Relaxed structures from a DFT study of CH3CH(CH3)NC(CH3)NC(CH2)CH3 adsorbed on Ni-terminated δ-Ni2Si(100) (axes b < a < c)

They can include metastable forms and reference structures, such as a clean host or a free molecule. Learned potentials proposed many of the starting structures, and made any amorphous part.

A slab (C8H15N2Ni72Si36), relaxed in rev-vdW-DF2 with the first 48 atoms held:
133
Lattice="13.1821 0 0 -5.6624 11.904 0 0 0 25" pbc="T T F"
Ni -0.02 1.707 6
Ni 10.021 3.691 6
Ni 6.881 5.675 6
Ni 3.74 7.659 6
Ni 0.599 9.643 6
Ni -2.542 11.627 6
Ni 4.464 1.849 6.646
Ni 1.323 3.833 6.646
Ni -1.818 5.817 6.646
Ni 8.223 7.801 6.646
Ni 5.083 9.785 6.646
Ni 1.942 11.769 6.646
Si 8.826 1.8 6.872
Si 5.686 3.784 6.872
Si 2.545 5.768 6.872
Si -0.596 7.752 6.872
Si -3.737 9.736 6.872
Si 6.305 11.72 6.872
Si 2.235 1.8 7.232
Si -0.905 3.784 7.232
Si 9.136 5.768 7.232
Si 5.995 7.752 7.232
Si 2.854 9.736 7.232
Si -0.286 11.72 7.232
Ni 11.055 1.849 7.459
Ni 7.914 3.833 7.459
Ni 4.773 5.817 7.459
Ni 1.632 7.801 7.459
Ni -1.508 9.785 7.459
Ni -4.649 11.769 7.459
Ni 6.571 1.707 8.104
Ni 3.43 3.691 8.104
Ni 0.289 5.675 8.104
Ni -2.851 7.659 8.104
Ni 7.19 9.643 8.104
Ni 4.049 11.627 8.104
Ni 3.47 0.277 8.508
Ni 0.33 2.261 8.508
Ni 10.371 4.245 8.508
Ni 7.23 6.229 8.508
Ni 4.09 8.213 8.508
Ni 0.949 10.197 8.508
Ni 12.169 0.135 9.154
Ni 9.028 2.119 9.154
Ni 5.887 4.103 9.154
Ni 2.747 6.087 9.154
Ni -0.394 8.071 9.154
Ni -3.535 10.055 9.154
Si 7.801 0.19 9.318
Si 4.663 2.167 9.345
Si 1.513 4.152 9.324
Si 5.293 10.105 9.324
Si -1.611 6.13 9.376
Si 8.427 8.117 9.352
Si 11.246 2.157 9.708
Si 1.174 0.162 9.805
Si 8.113 4.11 9.797
Si 4.962 6.09 9.78
Si 1.818 8.097 9.771
Si -1.343 10.067 9.78
Ni 5.551 0.104 9.913
Ni 2.412 2.09 9.903
Ni 9.324 6.05 9.924
Ni 6.18 8.04 9.914
Ni 3.055 10.05 9.901
Ni -0.728 4.063 9.972
Ni 6.876 2.228 10.521
Ni 3.743 4.194 10.531
Ni -2.529 8.151 10.527
Ni 7.526 10.15 10.524
Ni 10.115 0.342 10.65
Ni 0.602 6.183 10.559
Ni 6.934 5.727 11.028
Ni 3.785 7.697 11.027
Ni 0.611 9.693 11.028
Ni -2.526 11.681 11.035
Ni -0.159 1.74 11.142
Ni 10.101 3.612 11.119
Ni 1.262 3.803 11.548
Ni 5.064 9.767 11.543
Ni 1.914 11.721 11.53
Ni 4.433 1.82 11.579
Ni -1.815 5.701 11.616
Ni 8.204 7.772 11.584
Si 8.762 1.704 12.115
Si 2.539 5.702 12.111
Si 2.181 1.781 12.209
Ni 7.883 3.797 12.195
Si 9.143 5.721 12.249
Ni 4.786 5.767 12.194
Si -0.658 7.677 12.171
Si 5.977 7.74 12.243
Ni 1.623 7.794 12.165
Si 2.837 9.692 12.21
Ni -1.55 9.753 12.193
Ni -4.681 11.733 12.216
Si -0.307 11.692 12.242
Si 6.239 11.655 12.213
Si 5.624 3.676 12.332
Si -3.805 9.65 12.321
Si -0.9 3.672 12.449
Ni 10.938 1.759 12.725
Ni 6.556 1.637 12.869
Ni 3.377 3.647 12.875
Ni 0.385 5.726 12.935
Ni -2.877 7.602 12.865
Ni 7.138 9.611 12.882
Ni 3.965 11.507 12.942
N -0.719 3.716 14.278
H 3.289 11.703 14.566
N 10.928 2.055 14.672
H 1.979 3.376 14.662
C 0.258 4.707 14.681
H 8.139 2.087 14.873
C -0.162 6.032 14.873
H -1.227 6.276 14.885
H 5.065 11.297 15.005
C 11.713 3.005 15.151
C 1.549 4.192 15.277
C 4.143 11.815 15.307
H 2.286 5.001 15.369
H 0.507 6.743 15.363
C 10.046 1.377 15.647
C 8.716 2.12 15.815
H 8.866 3.181 16.061
H 3.738 11.279 16.18
H 1.377 3.772 16.285
H 10.563 1.367 16.621
H 8.111 1.655 16.608
C -1.374 3.348 16.617
H -0.807 4.273 16.76
H 10.813 3.494 17.057
H -0.876 2.541 17.176

A slab (C8H15N2Ni72Si36), relaxed in rev-vdW-DF2 with the first 48 atoms held:
133
Lattice="13.1821 0 0 -5.6624 11.904 0 0 0 25" pbc="T T F"
Ni -0.02 1.707 6
Ni 10.021 3.691 6
Ni 6.881 5.675 6
Ni 3.74 7.659 6
Ni 0.599 9.643 6
Ni -2.542 11.627 6
Ni 4.464 1.849 6.646
Ni 1.323 3.833 6.646
Ni -1.818 5.817 6.646
Ni 8.223 7.801 6.646
Ni 5.083 9.785 6.646
Ni 1.942 11.769 6.646
Si 8.826 1.8 6.872
Si 5.686 3.784 6.872
Si 2.545 5.768 6.872
Si -0.596 7.752 6.872
Si -3.737 9.736 6.872
Si 6.305 11.72 6.872
Si 2.235 1.8 7.232
Si -0.905 3.784 7.232
Si 9.136 5.768 7.232
Si 5.995 7.752 7.232
Si 2.854 9.736 7.232
Si -0.286 11.72 7.232
Ni 11.055 1.849 7.459
Ni 7.914 3.833 7.459
Ni 4.773 5.817 7.459
Ni 1.632 7.801 7.459
Ni -1.508 9.785 7.459
Ni -4.649 11.769 7.459
Ni 6.571 1.707 8.104
Ni 3.43 3.691 8.104
Ni 0.289 5.675 8.104
Ni -2.851 7.659 8.104
Ni 7.19 9.643 8.104
Ni 4.049 11.627 8.104
Ni 3.47 0.277 8.508
Ni 0.33 2.261 8.508
Ni 10.371 4.245 8.508
Ni 7.23 6.229 8.508
Ni 4.09 8.213 8.508
Ni 0.949 10.197 8.508
Ni 12.169 0.135 9.154
Ni 9.028 2.119 9.154
Ni 5.887 4.103 9.154
Ni 2.747 6.087 9.154
Ni -0.394 8.071 9.154
Ni -3.535 10.055 9.154
Si 4.658 2.167 9.347
Si 8.427 8.12 9.339
Si 5.283 10.106 9.342
Si 7.801 0.182 9.356
Si 1.529 4.147 9.359
Si -1.613 6.13 9.351
Si 1.205 0.174 9.725
Si 11.25 2.127 9.794
Si 8.101 4.108 9.776
Si 4.955 6.11 9.773
Si 1.802 8.082 9.782
Si -1.338 10.084 9.791
Ni 5.552 0.105 9.925
Ni -0.717 4.067 9.919
Ni 9.321 6.056 9.921
Ni 6.188 8.056 9.922
Ni 3.035 10.025 9.922
Ni 2.418 2.088 9.968
Ni 10.021 0.242 10.521
Ni 6.885 2.212 10.53
Ni 0.616 6.171 10.532
Ni -2.51 8.161 10.515
Ni 3.742 4.2 10.568
Ni 7.567 10.251 10.583
Ni 10.072 3.752 11.022
Ni 6.922 5.709 11.025
Ni 3.755 7.71 11.026
Ni 0.631 9.7 11.028
Ni 0.066 1.653 11.109
Ni -2.635 11.677 11.11
Ni 4.404 1.809 11.579
Ni 1.325 3.771 11.598
Ni -1.829 5.79 11.586
Ni 8.193 7.76 11.564
Ni 5.059 9.737 11.568
Ni 1.908 11.741 11.592
Si 5.663 3.715 12.113
Si -3.785 9.652 12.093
Si 6.218 11.63 12.139
Ni 11.018 1.823 12.185
Si -0.897 3.749 12.236
Ni 7.921 3.786 12.186
Si 2.491 5.693 12.213
Ni 4.77 5.816 12.171
Ni 1.597 7.77 12.197
Ni -1.522 9.745 12.183
Si 8.765 1.696 12.329
Si 9.127 5.747 12.255
Si -0.656 7.661 12.326
Si 5.983 7.728 12.258
Si 2.833 9.71 12.254
Si -0.337 11.707 12.254
Si 2.229 1.796 12.43
Ni -4.753 11.686 12.581
Ni 6.52 1.677 12.879
Ni 0.27 5.621 12.889
Ni -2.9 7.632 12.871
Ni 7.138 9.549 12.909
Ni 4.024 11.565 12.883
Ni 3.512 3.746 12.957
N 2.07 1.568 14.235
C 1.016 0.624 14.494
H -0.614 2.049 14.531
C -4.342 11.153 14.537
H -3.301 10.825 14.575
H 4.836 5.746 14.651
N 3.427 3.322 14.831
H 6.19 3.592 14.956
H 8.111 10.474 15
H 12.143 0.427 15.139
C -0.243 1.183 15.101
C 2.715 2.279 15.2
H 3.286 5.946 15.505
C 4.296 5.521 15.588
C 4.249 4.018 15.844
C 5.657 3.417 15.906
H -0.043 1.525 16.131
H 5.628 2.33 16.082
H 4.825 6.022 16.413
C 2.624 1.792 16.624
H 2.121 0.82 16.668
H 6.242 3.884 16.712
H 3.768 3.88 16.827
H 3.627 1.674 17.056
H 2.07 2.503 17.255

A slab (C8H15N2Ni72Si36), relaxed in rev-vdW-DF2 with the first 48 atoms held:
133
Lattice="13.1821 0 0 -5.6624 11.904 0 0 0 25" pbc="T T F"
Ni -0.02 1.707 6
Ni 10.021 3.691 6
Ni 6.881 5.675 6
Ni 3.74 7.659 6
Ni 0.599 9.643 6
Ni -2.542 11.627 6
Ni 4.464 1.849 6.646
Ni 1.323 3.833 6.646
Ni -1.818 5.817 6.646
Ni 8.223 7.801 6.646
Ni 5.083 9.785 6.646
Ni 1.942 11.769 6.646
Si 8.826 1.8 6.872
Si 5.686 3.784 6.872
Si 2.545 5.768 6.872
Si -0.596 7.752 6.872
Si -3.737 9.736 6.872
Si 6.305 11.72 6.872
Si 2.235 1.8 7.232
Si -0.905 3.784 7.232
Si 9.136 5.768 7.232
Si 5.995 7.752 7.232
Si 2.854 9.736 7.232
Si -0.286 11.72 7.232
Ni 11.055 1.849 7.459
Ni 7.914 3.833 7.459
Ni 4.773 5.817 7.459
Ni 1.632 7.801 7.459
Ni -1.508 9.785 7.459
Ni -4.649 11.769 7.459
Ni 6.571 1.707 8.104
Ni 3.43 3.691 8.104
Ni 0.289 5.675 8.104
Ni -2.851 7.659 8.104
Ni 7.19 9.643 8.104
Ni 4.049 11.627 8.104
Ni 3.47 0.277 8.508
Ni 0.33 2.261 8.508
Ni 10.371 4.245 8.508
Ni 7.23 6.229 8.508
Ni 4.09 8.213 8.508
Ni 0.949 10.197 8.508
Ni 12.169 0.135 9.154
Ni 9.028 2.119 9.154
Ni 5.887 4.103 9.154
Ni 2.747 6.087 9.154
Ni -0.394 8.071 9.154
Ni -3.535 10.055 9.154
Si 4.667 2.168 9.339
Si 1.523 4.154 9.342
Si 8.418 8.12 9.349
Si 7.809 0.179 9.351
Si -1.621 6.134 9.356
Si 5.288 10.099 9.358
Si 4.965 6.127 9.725
Si 1.196 0.158 9.772
Si 11.224 2.13 9.782
Si 8.084 4.132 9.791
Si 1.828 8.079 9.794
Si -1.321 10.06 9.776
Ni 5.561 0.104 9.921
Ni 2.428 2.104 9.922
Ni -0.725 4.073 9.922
Ni 9.312 6.057 9.925
Ni 3.043 10.019 9.919
Ni 6.178 8.04 9.969
Ni 10.038 0.22 10.532
Ni 6.913 2.209 10.515
Ni 0.598 6.194 10.521
Ni -2.538 8.164 10.53
Ni 3.808 4.299 10.584
Ni 7.503 10.152 10.567
Ni -0.005 1.758 11.026
Ni 10.053 3.749 11.027
Ni 0.649 9.704 11.022
Ni -2.501 11.661 11.025
Ni 6.787 5.726 11.111
Ni 3.826 7.604 11.11
Ni 4.433 1.808 11.564
Ni 1.299 3.785 11.568
Ni -1.852 5.789 11.592
Ni 8.163 7.761 11.581
Ni 5.084 9.723 11.596
Ni 1.93 11.742 11.586
Si 5.637 3.7 12.095
Si 2.459 5.678 12.139
Si -3.76 9.666 12.118
Ni 11.018 1.819 12.197
Ni 7.9 3.792 12.183
Ni 1.596 7.775 12.184
Ni -1.502 9.738 12.187
Si 2.862 9.701 12.236
Si 6.25 11.647 12.207
Ni -4.652 11.768 12.171
Si 8.766 1.708 12.327
Si 2.223 1.776 12.258
Si -0.927 3.759 12.254
Si 9.085 5.755 12.255
Si -0.657 7.649 12.329
Si -0.296 11.698 12.255
Si 5.988 7.75 12.432
Ni 4.67 5.734 12.583
Ni 6.522 1.68 12.872
Ni 3.377 3.597 12.909
Ni 0.264 5.613 12.883
Ni -2.902 7.628 12.879
Ni 4.03 11.573 12.889
Ni 7.268 9.701 12.955
N 5.824 7.527 14.237
C 5.083 5.205 14.539
C 4.774 6.578 14.496
H 3.137 7.997 14.529
H 6.127 4.881 14.577
H -4.613 11.722 14.646
N 7.171 9.29 14.831
H 4.358 4.523 15.002
H -3.252 9.578 14.971
H 2.718 6.373 15.137
C 3.512 7.132 15.1
C 6.461 8.246 15.201
H 12.672 0.014 15.483
C -5.161 11.499 15.579
C 7.982 9.998 15.845
C -3.789 9.407 15.919
H 3.707 7.475 16.131
H -3.811 8.321 16.103
H 1.02 0.105 16.406
C 6.362 7.769 16.628
H 5.869 6.792 16.675
H -3.212 9.884 16.726
H 7.495 9.863 16.825
H 7.362 7.665 17.07
H 5.795 8.479 17.249

A slab (C8H15N2Ni72Si36), relaxed in rev-vdW-DF2 with the first 48 atoms held:
133
Lattice="13.1821 0 0 -5.6624 11.904 0 0 0 25" pbc="T T F"
Ni -0.02 1.707 6
Ni 10.021 3.691 6
Ni 6.881 5.675 6
Ni 3.74 7.659 6
Ni 0.599 9.643 6
Ni -2.542 11.627 6
Ni 4.464 1.849 6.646
Ni 1.323 3.833 6.646
Ni -1.818 5.817 6.646
Ni 8.223 7.801 6.646
Ni 5.083 9.785 6.646
Ni 1.942 11.769 6.646
Si 8.826 1.8 6.872
Si 5.686 3.784 6.872
Si 2.545 5.768 6.872
Si -0.596 7.752 6.872
Si -3.737 9.736 6.872
Si 6.305 11.72 6.872
Si 2.235 1.8 7.232
Si -0.905 3.784 7.232
Si 9.136 5.768 7.232
Si 5.995 7.752 7.232
Si 2.854 9.736 7.232
Si -0.286 11.72 7.232
Ni 11.055 1.849 7.459
Ni 7.914 3.833 7.459
Ni 4.773 5.817 7.459
Ni 1.632 7.801 7.459
Ni -1.508 9.785 7.459
Ni -4.649 11.769 7.459
Ni 6.571 1.707 8.104
Ni 3.43 3.691 8.104
Ni 0.289 5.675 8.104
Ni -2.851 7.659 8.104
Ni 7.19 9.643 8.104
Ni 4.049 11.627 8.104
Ni 3.47 0.277 8.508
Ni 0.33 2.261 8.508
Ni 10.371 4.245 8.508
Ni 7.23 6.229 8.508
Ni 4.09 8.213 8.508
Ni 0.949 10.197 8.508
Ni 12.169 0.135 9.154
Ni 9.028 2.119 9.154
Ni 5.887 4.103 9.154
Ni 2.747 6.087 9.154
Ni -0.394 8.071 9.154
Ni -3.535 10.055 9.154
Si 4.675 2.162 9.348
Si 1.523 4.147 9.255
Si 7.811 0.188 9.355
Si -1.619 6.148 9.352
Si 8.424 8.122 9.37
Si 5.289 10.107 9.362
Si 1.827 8.114 9.686
Si 1.187 0.139 9.795
Si 11.236 2.141 9.789
Si 8.088 4.112 9.792
Si 4.945 6.099 9.796
Si -1.314 10.055 9.805
Ni 5.559 0.095 9.918
Ni 2.422 2.085 9.883
Ni -0.711 4.101 9.894
Ni 9.321 6.054 9.931
Ni 6.173 8.034 9.935
Ni 3.041 10.029 9.931
Ni 10.036 0.239 10.533
Ni 6.895 2.207 10.532
Ni -2.541 8.17 10.531
Ni 7.508 10.149 10.538
Ni 3.772 4.159 10.579
Ni 0.64 6.333 10.645
Ni 10.058 3.757 11.044
Ni 6.906 5.725 11.047
Ni -2.506 11.672 11.039
Ni 0.009 1.764 11.052
Ni 3.632 7.69 11.071
Ni 0.67 9.496 11.115
Ni 1.312 3.837 11.45
Ni 4.421 1.836 11.581
Ni -1.763 5.788 11.592
Ni 8.216 7.761 11.603
Ni 5.054 9.731 11.586
Ni 1.888 11.7 11.572
Si 2.494 5.765 11.998
Si 2.201 1.798 12.187
Ni 11.019 1.806 12.205
Si -0.908 3.746 12.202
Ni 7.881 3.791 12.203
Ni 4.749 5.792 12.206
Ni -1.53 9.735 12.2
Si 2.822 9.682 12.241
Ni -4.678 11.73 12.207
Si -0.326 11.69 12.239
Si 8.753 1.694 12.285
Si 5.601 3.692 12.309
Si 9.16 5.733 12.255
Si -0.582 7.664 12.291
Si 5.975 7.726 12.27
Si -3.789 9.644 12.326
Si 6.24 11.623 12.319
Ni 6.525 1.649 12.881
Ni -2.839 7.599 12.897
Ni 1.655 7.779 12.876
Ni 7.158 9.59 12.907
Ni 4 11.567 12.881
Ni 3.28 3.714 12.998
Ni 0.353 5.557 13.014
H 1.175 10.317 14.424
H 0.265 2.812 14.507
N 1.376 5.292 14.632
C 2.027 4.05 14.829
N 1.757 7.583 14.825
H 3.659 9.643 14.811
C 3.418 3.979 15.015
H 3.998 4.896 15.147
H 1.677 1.937 15.165
C 1.133 2.891 15.177
H -0.105 9.471 15.326
H 3.85 3.07 15.441
C 1.779 6.372 15.358
C 0.925 9.853 15.388
C 1.905 8.739 15.744
C 3.35 9.236 15.788
H 4.053 8.428 16.043
H 0.737 3.06 16.195
H 0.963 10.637 16.159
H 3.452 10.038 16.535
C 2.113 6.14 16.818
H 1.635 8.403 16.756
H 2.226 5.072 17.026
H 3.029 6.658 17.132
H 1.285 6.514 17.442
